Relaxed structures from a DFT study of an O vacancy in amorphous In-Ga-Zn oxide (In:Ga:Zn = 1:2:1)

They can include metastable forms and reference structures, such as a clean host or a free molecule. Learned potentials proposed many of the starting structures, and made any amorphous part.

A periodic cell (Ga36In18O98Zn18, charge +2), relaxed in r2SCAN:
170
Lattice="12.9681 0 0 0 12.9681 0 0 0 12.9681" pbc="T T T"
In 8.575 12.853 0.031
Ga 5.865 10.69 0.063
Ga 11.396 8.383 0.2
Ga 1.202 6.339 0.252
O 2.594 7.704 0.305
Zn 3.418 3.981 0.364
O 5.149 5.02 0.399
O 12.775 4.965 0.431
O 11.676 10.242 0.449
O 2.251 12.88 0.603
Ga 1.752 1.767 0.665
O 6.883 9.259 0.683
Ga 8.645 9.891 0.842
O 9.665 8.277 0.861
In 11.227 1.448 0.978
O 3.686 2.128 0.974
O 12.947 7.7 0.958
O 7.325 11.724 1.139
O 4.809 11.904 1.053
O 7.682 3.632 1.152
Ga 9.107 6.515 1.167
O 2.34 5.287 1.315
O 1.713 10.353 1.492
O 9.248 1.1 1.633
O 7.354 6.551 1.642
Ga 6.477 4.96 1.688
Zn 3.56 6.694 1.68
Ga 0.008 4.111 2.044
Ga 0.829 8.895 2.105
O 1.114 2.603 2.181
O 11.384 3.121 2.231
Zn 6.403 8.161 2.234
Ga 11.369 10.981 2.171
O 12.028 12.711 2.23
O 10.316 5.854 2.327
In 3.053 11.683 2.326
Ga 6.146 12.559 2.322
O 6.403 1.416 2.368
Ga 8.022 2.242 2.356
O 9.538 10.705 2.356
Zn 4.544 1.972 2.703
O 4.628 7.681 2.844
O 12.325 9.653 3.05
O 4.278 0.103 3.323
O 1.817 7.885 3.291
O 6.164 4.687 3.451
O 8.774 3.055 3.826
O 3.666 3.247 3.813
O 0.526 4.733 3.752
O 7.36 8.765 3.815
Ga 10.629 2.939 3.902
O 6.69 11.737 3.879
Ga 12.457 0.193 4.006
Ga 3.467 8.566 3.957
O 3.596 10.433 3.991
Ga 10.589 6.128 4.062
In 1.7 2.966 4.19
In 8.399 10.604 4.177
Zn 0.73 6.63 4.279
O 1.164 0.911 4.557
O 11.23 1.397 4.637
O 11.848 7.333 4.649
Ga 4.829 4.302 4.69
Ga 11.651 9.26 4.727
O 11.004 4.466 4.906
O 11.887 11.674 4.953
In 7.734 4.357 5.083
O 9.07 6.403 5.133
In 5.054 12.186 5.051
Ga 7.598 7.624 5.181
O 9.875 9.391 5.15
O 6.035 3.204 5.581
O 6.703 6.13 5.827
O 3.283 8.301 5.783
Zn 10.476 12.761 5.951
Ga 1.928 0.263 6.107
O 4.04 5.263 6.065
Zn 2.992 10.183 6.079
O 1.571 11.422 6.092
In 12.63 4.51 6.245
O 8.739 11.474 6.211
O 1.496 3.449 6.299
O 0.853 6.351 6.257
O 12.639 9.376 6.293
O 3.703 0.227 6.399
O 6.112 0.373 6.656
O 9.33 1.186 6.72
Zn 2.754 6.682 6.682
O 7.614 8.682 6.713
O 4.874 10.697 6.684
Ga 12.869 11.135 6.822
O 8.823 4.128 6.938
Ga 9.183 9.698 6.927
Ga 5.47 5.826 7.163
In 9.428 6.213 7.254
In 12.406 7.574 7.264
In 5.543 2.397 7.377
Ga 9.991 2.697 7.378
O 11.843 2.845 7.371
Zn 5.86 9.182 7.428
O 11.537 12.148 7.522
O 11.47 5.654 7.668
O 10.28 8.132 7.673
In 7.95 12.955 7.672
O 1.18 0.681 7.771
Ga 4.904 12.271 7.761
Ga 2.427 3.847 7.856
O 5.157 7.399 8.026
O 5.964 4.451 8.222
O 3.708 2.594 8.341
O 2.626 5.617 8.414
Ga 0.058 1.983 8.504
O 9.16 10.291 8.715
O 0.853 10.952 8.679
O 7.03 1.934 8.812
Zn 10.526 11.737 9.018
O 6.418 12.105 8.951
Ga 1.901 12.423 9.046
In 7.745 3.967 9.107
O 3.671 11.918 9.094
O 9.72 3.054 9.232
O 1.243 3.25 9.263
Zn 10.78 4.729 9.347
O 8.995 5.764 9.299
O 12.778 8.192 9.253
O 5.911 9.487 9.494
O 9.085 12.891 9.62
Ga 5.386 7.758 9.839
In 10.342 8.602 9.782
O 12.054 1.329 9.948
Ga 0.276 9.884 10.041
Ga 2.927 5.933 10.205
In 7.749 10.37 10.285
O 11.394 10.388 10.311
Zn 4.769 10.931 10.339
In 3.2 2.348 10.394
O 1.851 0.611 10.484
In 6.579 0.684 10.467
O 3.633 7.626 10.479
Zn 12.731 6.737 10.571
In 10.024 1.513 10.651
O 12.003 4.889 10.732
O 8.526 8.472 10.716
O 3.999 4.541 10.834
O 6.309 6.604 10.896
Zn 8.303 6.608 11.057
O 4.713 1.16 11.223
Zn 0.665 3.979 11.222
O 7.15 4.024 11.174
Ga 0.185 0.68 11.29
O 1.416 5.98 11.308
O 1.512 9.717 11.386
O 11.325 7.698 11.49
O 6.487 11.601 11.482
Ga 5.631 5.03 11.55
O 12.913 11.889 11.636
O 8.007 1.5 11.791
Ga 3.018 8.759 11.872
O 4.37 10 12.013
Ga 11.12 11.3 11.968
O 2.091 3.012 12.096
O 9.191 10.848 12.246
O 10.593 0.13 12.284
O 10.185 2.966 12.296
Ga 8.391 3.461 12.433
Zn 11.047 4.773 12.48
O 9.191 5.538 12.517
O 0.008 1.658 12.821
Zn 1.29 11.221 12.797
Zn 4.108 0.47 12.893

A periodic cell (Ga36In18O98Zn18, charge +2), relaxed in HSE06:
170
Lattice="12.9681 0 0 0 12.9681 0 0 0 12.9681" pbc="T T T"
In 8.582 12.864 0.028
Ga 5.877 10.691 0.051
Ga 11.4 8.395 0.201
Zn 3.417 3.977 0.323
Ga 1.208 6.344 0.256
O 2.608 7.698 0.265
O 12.774 4.978 0.446
O 5.153 5.059 0.415
O 11.66 10.251 0.466
O 2.267 12.876 0.613
Ga 1.758 1.757 0.669
O 6.893 9.281 0.707
Ga 8.656 9.897 0.849
O 12.957 7.719 0.946
O 9.674 8.28 0.868
In 11.231 1.435 0.986
O 3.693 2.133 0.964
O 4.821 11.893 1.048
O 7.66 3.62 1.146
O 7.325 11.75 1.121
Ga 9.107 6.523 1.172
O 2.357 5.287 1.283
O 1.698 10.358 1.5
O 9.246 1.121 1.617
Zn 3.635 6.677 1.574
Ga 6.486 4.962 1.702
O 7.359 6.55 1.658
Ga 0.024 4.099 2.038
Ga 0.812 8.906 2.119
O 1.138 2.605 2.181
O 11.405 3.101 2.235
Ga 11.352 10.985 2.188
O 10.288 5.846 2.343
Zn 6.408 8.165 2.252
In 3.078 11.647 2.314
Ga 6.155 12.554 2.322
O 12.002 12.714 2.253
O 6.408 1.408 2.402
Ga 8.018 2.245 2.36
O 9.524 10.704 2.376
Zn 4.53 1.952 2.701
O 4.62 7.67 2.812
O 12.305 9.659 3.062
O 4.285 0.072 3.315
O 1.788 7.888 3.293
O 6.16 4.662 3.456
O 0.544 4.723 3.737
O 8.777 3.076 3.818
O 7.372 8.757 3.832
Ga 10.631 2.945 3.898
O 3.669 3.201 3.859
Ga 3.452 8.532 3.928
O 6.694 11.733 3.881
Ga 12.45 0.212 4.019
O 3.579 10.396 3.958
Ga 10.584 6.111 4.069
In 1.698 2.975 4.198
In 8.389 10.593 4.193
Zn 0.724 6.615 4.279
O 1.148 0.936 4.576
O 11.21 1.402 4.638
O 11.842 7.318 4.626
Ga 4.829 4.286 4.694
Ga 11.635 9.216 4.724
O 11.032 4.461 4.904
O 11.905 11.699 4.971
In 7.729 4.34 5.1
In 5.086 12.235 5.057
O 9.093 6.41 5.166
Ga 7.62 7.618 5.194
O 9.872 9.404 5.166
O 6.036 3.212 5.608
O 6.722 6.121 5.817
O 3.278 8.29 5.757
Zn 3.01 10.186 6.02
Zn 10.472 12.767 5.965
Ga 1.924 0.254 6.102
O 4.057 5.275 6.051
O 1.572 11.419 6.098
O 8.725 11.472 6.221
O 1.488 3.477 6.306
In 12.623 4.515 6.271
O 0.833 6.358 6.268
O 12.615 9.365 6.287
O 3.698 0.219 6.386
O 6.102 0.398 6.669
O 9.316 1.187 6.733
Zn 2.749 6.674 6.671
O 7.615 8.686 6.712
O 4.886 10.718 6.656
Ga 12.851 11.134 6.778
O 8.839 4.131 6.933
Ga 9.177 9.7 6.939
Ga 5.483 5.827 7.147
In 9.444 6.207 7.268
In 12.409 7.583 7.286
In 5.544 2.419 7.402
Ga 9.984 2.693 7.386
O 11.835 2.849 7.389
Zn 5.854 9.19 7.409
O 11.534 12.134 7.522
O 11.474 5.662 7.679
O 10.279 8.128 7.698
In 7.938 12.959 7.671
O 1.181 0.683 7.765
Ga 4.889 12.274 7.751
Ga 2.415 3.841 7.87
O 5.169 7.397 8.008
O 5.982 4.464 8.217
O 3.711 2.607 8.36
O 2.633 5.606 8.421
Ga 0.051 1.97 8.507
O 9.155 10.292 8.725
O 0.843 10.952 8.675
O 7.014 1.95 8.829
O 6.404 12.125 8.942
Zn 10.523 11.739 9.021
Ga 1.892 12.411 9.031
In 7.741 3.968 9.121
O 3.663 11.916 9.082
O 9.707 3.052 9.234
O 1.234 3.238 9.261
O 8.986 5.752 9.293
O 12.786 8.195 9.257
Zn 10.776 4.72 9.355
O 5.915 9.482 9.477
O 9.088 12.911 9.601
Ga 5.382 7.756 9.816
In 10.349 8.622 9.79
O 12.051 1.333 9.959
Ga 0.277 9.889 10.035
Ga 2.93 5.932 10.208
In 7.742 10.344 10.278
O 11.397 10.396 10.32
Zn 4.777 10.93 10.323
In 3.191 2.311 10.392
O 1.835 0.599 10.468
In 6.578 0.679 10.463
O 3.634 7.628 10.458
In 10.017 1.515 10.649
Zn 12.727 6.743 10.584
O 11.997 4.896 10.739
O 8.541 8.476 10.716
O 3.997 4.555 10.872
O 6.303 6.617 10.888
Zn 8.303 6.61 11.052
O 4.711 1.139 11.211
Zn 0.676 3.989 11.197
O 7.148 4.041 11.184
Ga 0.18 0.677 11.295
O 1.415 5.977 11.304
O 1.522 9.731 11.371
O 11.332 7.728 11.487
O 6.504 11.579 11.463
Ga 5.633 5.052 11.562
O 12.906 11.893 11.654
O 7.995 1.49 11.784
Ga 3.022 8.768 11.848
O 4.381 9.999 11.999
Ga 11.12 11.304 11.98
O 2.085 2.981 12.076
O 10.589 0.138 12.282
O 10.165 2.967 12.282
O 9.2 10.859 12.265
Ga 8.381 3.458 12.435
Zn 11.045 4.764 12.486
O 9.191 5.55 12.527
O 0.01 1.636 12.839
Zn 1.295 11.224 12.799
Zn 4.115 0.47 12.899

A periodic cell (Ga36In18O98Zn18, charge +2), relaxed in r2SCAN:
170
Lattice="12.9681 0 0 0 12.9681 0 0 0 12.9681" pbc="T T T"
Ga 5.803 10.732 0.062
Ga 11.429 8.393 0.202
Ga 1.209 6.334 0.262
O 2.569 7.716 0.327
Zn 3.434 3.99 0.405
O 5.177 5.016 0.413
O 12.781 4.957 0.425
O 6.764 9.151 0.417
O 11.661 10.25 0.441
In 8.772 12.538 0.473
O 2.184 12.911 0.612
Ga 1.728 1.799 0.685
O 9.665 8.241 0.806
In 11.252 1.482 1.011
O 3.666 2.134 1.011
O 12.942 7.689 0.978
O 7.106 11.705 1.147
O 4.677 11.9 1.065
O 7.695 3.619 1.192
Ga 9.174 6.453 1.21
O 2.361 5.309 1.338
O 1.677 10.366 1.501
O 7.408 6.556 1.647
O 9.28 1.172 1.723
Ga 6.503 4.974 1.702
Zn 3.568 6.736 1.695
Ga 12.957 4.152 2.067
Ga 0.819 8.899 2.12
O 1.09 2.636 2.2
Zn 6.478 8.222 2.156
Ga 11.4 11.065 2.166
O 12.177 12.772 2.213
O 11.37 3.165 2.257
Ga 6.027 12.582 2.349
O 6.378 1.434 2.441
Ga 7.997 2.248 2.438
O 10.419 5.907 2.372
O 9.606 11.228 2.36
In 2.976 11.718 2.357
Zn 4.524 2.002 2.735
O 4.667 7.763 2.799
O 12.289 9.665 3.028
O 4.243 0.123 3.348
O 1.831 7.91 3.305
O 6.18 4.715 3.471
O 3.663 3.292 3.833
O 0.525 4.774 3.767
O 7.397 8.797 3.76
Ga 10.631 2.953 3.932
O 8.778 3.086 3.879
O 6.669 11.766 3.893
Ga 12.495 0.223 4.007
Ga 3.498 8.595 3.95
O 3.577 10.464 4.009
In 8.441 10.675 4.013
Ga 10.626 6.152 4.118
In 1.697 3.005 4.202
Zn 0.75 6.662 4.31
O 1.19 0.948 4.579
O 11.251 1.409 4.649
Ga 4.843 4.325 4.709
O 11.865 7.375 4.714
Ga 11.652 9.324 4.727
O 11.016 4.478 4.949
O 11.932 11.696 4.955
In 7.74 4.387 5.123
O 9.081 6.427 5.142
Ga 7.611 7.666 5.147
O 9.858 9.438 5.093
In 5.044 12.19 5.071
O 6.042 3.233 5.617
O 3.311 8.311 5.781
O 6.732 6.169 5.852
Zn 10.477 12.777 5.927
Ga 1.94 0.29 6.128
O 4.07 5.293 6.084
Zn 2.99 10.19 6.082
O 1.586 11.447 6.098
O 8.762 11.517 6.218
O 1.501 3.468 6.317
In 12.64 4.521 6.285
O 0.87 6.363 6.28
O 12.611 9.417 6.312
O 3.71 0.239 6.424
O 6.102 0.409 6.682
O 9.34 1.225 6.711
Zn 2.772 6.694 6.699
O 7.599 8.716 6.684
O 4.872 10.708 6.709
Ga 12.879 11.175 6.813
Ga 9.158 9.736 6.865
O 8.829 4.139 6.991
Ga 5.499 5.837 7.186
In 12.392 7.588 7.24
In 9.427 6.213 7.268
In 5.545 2.422 7.418
Ga 10.001 2.704 7.427
O 11.846 2.866 7.427
Zn 5.846 9.177 7.43
O 11.549 12.196 7.513
In 7.953 0.045 7.648
O 11.469 5.66 7.692
O 10.258 8.131 7.674
O 1.181 0.695 7.792
Ga 4.916 12.283 7.779
Ga 2.411 3.852 7.888
O 5.173 7.401 8.059
O 6 4.462 8.25
O 3.705 2.613 8.366
O 2.633 5.622 8.435
Ga 0.043 1.972 8.552
O 9.168 10.211 8.714
O 0.869 10.963 8.678
O 7.016 1.917 8.883
O 6.474 12.114 8.936
Zn 10.55 11.71 8.982
O 3.687 11.946 9.113
Ga 1.908 12.435 9.061
In 7.763 3.944 9.159
O 12.803 8.172 9.226
O 9.716 3.004 9.293
O 1.23 3.249 9.295
O 9.017 5.772 9.33
Zn 10.797 4.686 9.356
O 5.938 9.49 9.51
O 9.076 12.805 9.617
In 10.296 8.611 9.78
Ga 5.424 7.757 9.873
O 12.021 1.29 9.976
Ga 0.285 9.854 10.004
In 7.707 10.635 10.128
Ga 2.942 5.934 10.225
O 11.405 10.378 10.272
In 3.198 2.372 10.42
Zn 4.706 10.896 10.36
O 1.856 0.628 10.497
O 3.674 7.614 10.521
In 6.574 0.681 10.576
Zn 12.722 6.738 10.56
In 9.985 1.403 10.734
O 12.002 4.893 10.749
O 4.02 4.542 10.847
O 6.36 6.55 10.874
O 8.491 8.506 10.946
Zn 8.338 6.5 11.077
O 7.173 3.947 11.236
Ga 0.194 0.689 11.309
O 4.705 1.207 11.273
Zn 0.656 3.99 11.279
O 1.419 5.996 11.315
O 1.466 9.678 11.39
O 6.356 11.611 11.444
O 11.329 7.765 11.459
Ga 5.659 4.994 11.568
O 12.927 11.892 11.614
O 8.042 1.309 11.947
Ga 2.988 8.75 11.882
Ga 11.153 11.275 11.935
O 4.273 10.037 12.032
O 2.104 3.039 12.127
O 9.15 10.821 12.069
O 10.16 2.909 12.327
O 10.594 0.049 12.403
Ga 8.309 3.156 12.492
Zn 11.023 4.715 12.477
O 9.27 5.59 12.54
Ga 8.48 9.192 12.721
O 12.96 1.722 12.799
Zn 1.282 11.213 12.794
Zn 4.054 0.471 12.908

A periodic cell (Ga36In18O98Zn18, charge +2), relaxed in HSE06:
170
Lattice="12.9681 0 0 0 12.9681 0 0 0 12.9681" pbc="T T T"
Ga 5.814 10.734 0.054
Ga 11.43 8.409 0.204
Ga 1.209 6.339 0.266
O 2.572 7.715 0.297
Zn 3.433 3.987 0.387
O 5.183 5.021 0.414
O 12.779 4.968 0.436
O 6.78 9.173 0.439
In 8.735 12.595 0.397
O 11.639 10.262 0.461
O 2.203 12.908 0.62
Ga 1.736 1.788 0.689
O 9.669 8.245 0.801
In 11.256 1.458 1.022
O 3.675 2.137 1.009
O 12.945 7.708 0.972
O 7.116 11.737 1.122
O 4.695 11.89 1.063
O 7.676 3.6 1.18
Ga 9.164 6.464 1.207
O 2.372 5.315 1.317
O 1.667 10.372 1.512
O 7.401 6.549 1.649
Zn 3.593 6.742 1.643
O 9.271 1.18 1.689
Ga 6.507 4.966 1.705
Ga 0.006 4.134 2.058
Ga 0.802 8.912 2.135
O 1.116 2.635 2.201
Zn 6.48 8.217 2.174
Ga 11.376 11.07 2.192
O 12.156 12.775 2.235
O 11.391 3.142 2.254
In 3.004 11.688 2.344
Ga 7.999 2.247 2.437
O 10.372 5.889 2.386
O 9.598 11.222 2.417
Ga 6.045 12.572 2.354
O 6.39 1.42 2.473
Zn 4.518 1.979 2.738
O 4.659 7.759 2.789
O 12.277 9.673 3.045
O 4.254 0.093 3.34
O 1.813 7.911 3.302
O 6.178 4.685 3.467
O 0.543 4.763 3.749
O 7.416 8.784 3.774
Ga 10.635 2.96 3.924
O 8.783 3.103 3.867
O 3.668 3.248 3.876
Ga 3.484 8.577 3.939
O 6.664 11.74 3.895
Ga 12.491 0.245 4.019
O 3.565 10.442 3.992
In 8.438 10.661 4.032
Ga 10.616 6.132 4.121
In 1.699 3.014 4.209
Zn 0.743 6.647 4.305
O 1.179 0.972 4.598
O 11.235 1.418 4.647
Ga 4.848 4.311 4.71
O 11.86 7.354 4.679
Ga 11.632 9.263 4.723
O 11.044 4.472 4.943
O 11.95 11.728 4.974
In 7.738 4.371 5.134
O 9.856 9.439 5.122
In 5.061 12.208 5.072
O 9.105 6.432 5.18
Ga 7.636 7.659 5.16
O 6.046 3.239 5.639
O 6.742 6.159 5.829
O 3.298 8.304 5.766
Zn 10.475 12.784 5.94
Ga 1.937 0.279 6.123
O 4.085 5.304 6.069
Zn 2.999 10.192 6.052
O 1.582 11.442 6.106
O 8.751 11.514 6.232
O 1.495 3.499 6.322
In 12.636 4.529 6.306
O 0.848 6.375 6.286
O 12.587 9.401 6.303
O 3.707 0.216 6.41
O 6.092 0.421 6.698
O 9.33 1.227 6.722
Zn 2.765 6.682 6.688
O 7.605 8.711 6.691
O 4.881 10.715 6.693
Ga 12.856 11.172 6.765
Ga 9.153 9.739 6.882
O 8.847 4.146 6.98
Ga 5.513 5.835 7.166
In 9.448 6.211 7.285
In 12.403 7.6 7.276
In 5.548 2.436 7.435
Ga 9.998 2.706 7.426
O 11.842 2.873 7.441
Zn 5.844 9.174 7.418
O 11.545 12.177 7.515
In 7.948 0.046 7.646
O 11.477 5.67 7.702
O 10.265 8.127 7.718
O 1.187 0.701 7.786
Ga 4.911 12.278 7.77
Ga 2.405 3.846 7.899
O 5.188 7.392 8.046
O 6.021 4.469 8.237
O 3.712 2.623 8.377
O 2.635 5.612 8.439
Ga 0.045 1.966 8.551
O 9.162 10.217 8.727
O 0.865 10.967 8.679
O 7.003 1.927 8.892
O 6.479 12.113 8.93
Zn 10.549 11.717 8.993
Ga 1.904 12.43 9.048
O 3.687 11.949 9.105
In 7.761 3.945 9.165
O 12.836 8.177 9.236
O 9.706 3.008 9.286
O 1.229 3.241 9.295
O 9.004 5.761 9.324
Zn 10.791 4.683 9.365
O 5.932 9.481 9.499
O 9.085 12.837 9.601
In 10.294 8.641 9.8
Ga 5.416 7.749 9.856
O 12.027 1.298 9.983
Ga 0.291 9.864 10.003
In 7.687 10.612 10.116
Ga 2.941 5.932 10.225
O 11.41 10.39 10.284
Zn 4.705 10.89 10.35
In 3.195 2.35 10.42
O 1.845 0.623 10.482
O 3.671 7.614 10.506
In 6.565 0.673 10.556
Zn 12.718 6.745 10.572
In 9.991 1.416 10.719
O 11.997 4.901 10.755
O 4.017 4.548 10.86
O 6.352 6.557 10.87
O 8.494 8.526 10.957
Zn 8.333 6.511 11.071
O 7.17 3.958 11.234
Ga 0.195 0.689 11.314
O 4.704 1.19 11.259
Zn 0.667 4.001 11.265
O 1.418 5.994 11.315
O 1.482 9.701 11.381
O 6.371 11.601 11.431
O 11.335 7.797 11.456
Ga 5.658 5.004 11.572
O 12.917 11.901 11.637
O 8.022 1.305 11.926
Ga 2.991 8.757 11.864
O 4.287 10.031 12.023
Ga 11.15 11.284 11.951
O 2.102 3.016 12.115
O 9.155 10.836 12.073
O 10.134 2.912 12.302
O 10.585 0.064 12.39
Ga 8.293 3.147 12.483
Zn 11.014 4.71 12.48
O 9.274 5.616 12.538
Ga 8.488 9.217 12.735
O 12.962 1.7 12.817
Zn 1.287 11.219 12.799
Zn 4.066 0.477 12.917

A periodic cell (Ga36In18O98Zn18, charge +2), relaxed in r2SCAN:
170
Lattice="12.9681 0 0 0 12.9681 0 0 0 12.9681" pbc="T T T"
Ga 5.785 10.762 0.057
Ga 1.205 6.357 0.245
Ga 11.417 8.403 0.174
O 2.552 7.743 0.301
Zn 3.426 4.005 0.406
O 5.162 5.001 0.366
O 12.787 4.967 0.403
O 6.745 9.194 0.44
O 11.64 10.257 0.443
In 8.743 12.597 0.428
Ga 1.73 1.805 0.644
O 2.186 12.928 0.567
O 9.662 8.23 0.796
In 11.255 1.486 0.979
O 3.67 2.145 0.987
O 12.93 7.709 0.962
Ga 9.128 6.443 1.14
O 7.098 11.75 1.12
O 4.666 11.932 1.055
O 7.681 3.647 1.158
O 2.351 5.335 1.33
O 7.361 6.59 1.546
O 1.69 10.393 1.468
O 9.279 1.204 1.699
Ga 6.48 4.998 1.663
Zn 3.53 6.784 1.703
Ga 0.018 4.141 2.038
Ga 0.823 8.932 2.087
O 1.109 2.625 2.173
O 11.394 3.165 2.216
Zn 6.474 8.239 2.168
Ga 11.386 11.089 2.161
O 12.171 12.794 2.224
O 10.317 5.787 2.294
In 2.966 11.752 2.345
Ga 6.021 12.608 2.335
O 6.378 1.459 2.425
Ga 7.99 2.281 2.404
O 9.6 11.257 2.375
Zn 4.525 2.021 2.71
O 4.663 7.796 2.782
O 12.331 9.734 3.028
O 1.855 7.922 3.246
O 4.231 0.156 3.336
O 6.205 4.79 3.449
O 0.545 4.751 3.745
O 7.433 8.808 3.749
O 3.689 3.352 3.779
Ga 10.62 2.961 3.874
O 8.767 3.105 3.854
Ga 3.498 8.634 3.932
O 6.639 11.76 3.86
Ga 12.521 0.319 3.995
Ga 10.606 6.079 4.017
O 3.571 10.501 4.002
In 8.432 10.694 4.025
In 1.74 3.01 4.182
Zn 0.805 6.645 4.248
O 1.251 0.958 4.539
O 11.896 7.272 4.476
O 11.241 1.452 4.627
Ga 11.67 9.118 4.634
Ga 4.871 4.364 4.675
O 11.014 4.464 4.905
In 5.032 12.191 5.05
In 7.767 4.44 5.098
O 9.138 6.461 5.114
O 9.944 9.488 5.064
O 12.075 11.891 5.106
Ga 7.699 7.738 5.174
O 6.071 3.274 5.586
O 3.325 8.314 5.748
O 6.817 6.225 5.878
Zn 10.456 12.665 5.91
Ga 1.911 0.245 6.103
O 4.112 5.337 6.052
O 12.807 9.252 6.095
Zn 3.04 10.174 6.115
O 8.688 11.561 6.123
In 12.651 4.545 6.22
O 0.878 6.368 6.223
O 1.615 11.398 6.192
O 1.52 3.491 6.287
O 3.687 0.227 6.41
O 6.087 0.447 6.657
Zn 2.78 6.705 6.652
O 7.773 8.792 6.69
O 4.926 10.716 6.7
Ga 12.841 11.009 6.716
O 9.524 1.118 6.855
Ga 9.406 9.891 6.886
O 8.866 4.149 6.959
Ga 5.534 5.888 7.16
In 9.463 6.285 7.236
In 12.481 7.602 7.299
O 11.091 11.175 7.35
In 5.555 2.462 7.386
Ga 10.036 2.728 7.408
O 11.875 2.921 7.409
Zn 6.012 9.233 7.425
In 7.932 0.068 7.624
O 1.071 0.679 7.726
O 11.495 5.688 7.654
O 10.372 8.178 7.701
Ga 4.894 12.302 7.758
Ga 2.43 3.882 7.85
O 5.232 7.461 8.017
O 6.009 4.495 8.221
O 3.709 2.626 8.325
O 2.637 5.652 8.395
Ga 0.066 2.033 8.537
O 0.699 11.039 8.663
O 7.045 1.949 8.836
O 9.047 10.17 8.779
O 6.443 12.169 8.929
Zn 10.486 11.66 9.046
Ga 1.851 12.438 8.993
In 7.784 3.985 9.109
O 3.626 11.923 9.059
O 0.003 8.169 9.237
O 9.734 3.054 9.274
O 1.259 3.28 9.276
Zn 10.814 4.735 9.318
O 9.029 5.834 9.287
O 5.898 9.531 9.509
O 9.091 12.834 9.598
Ga 5.402 7.788 9.838
In 10.204 8.616 9.799
O 12.006 1.258 9.898
Ga 0.259 9.877 10.004
Ga 2.928 5.955 10.191
In 7.636 10.648 10.162
O 11.374 10.344 10.311
Zn 4.65 10.935 10.35
O 1.824 0.648 10.424
In 3.179 2.394 10.382
In 6.564 0.735 10.546
Zn 12.727 6.751 10.549
O 3.653 7.638 10.486
In 9.982 1.44 10.7
O 12.007 4.906 10.731
O 4.002 4.551 10.789
O 6.323 6.562 10.833
Zn 8.29 6.503 11.05
O 8.442 8.496 11
O 4.684 1.228 11.23
O 7.167 3.972 11.182
Ga 0.175 0.691 11.262
Zn 0.652 4.014 11.307
O 1.423 6.002 11.306
O 11.318 7.766 11.43
O 1.489 9.745 11.354
O 6.311 11.665 11.441
Ga 5.636 4.997 11.52
O 12.902 11.904 11.606
O 8.037 1.355 11.913
Ga 2.982 8.772 11.855
Ga 11.132 11.285 11.945
O 4.265 10.059 12.022
O 2.108 3.054 12.112
O 9.126 10.839 12.08
O 10.166 2.924 12.302
O 10.581 0.07 12.377
Ga 8.319 3.223 12.454
Zn 11.023 4.726 12.46
O 9.241 5.559 12.479
O 12.955 1.737 12.748
Ga 8.46 9.216 12.753
Zn 1.304 11.246 12.756
Zn 4.067 0.496 12.882
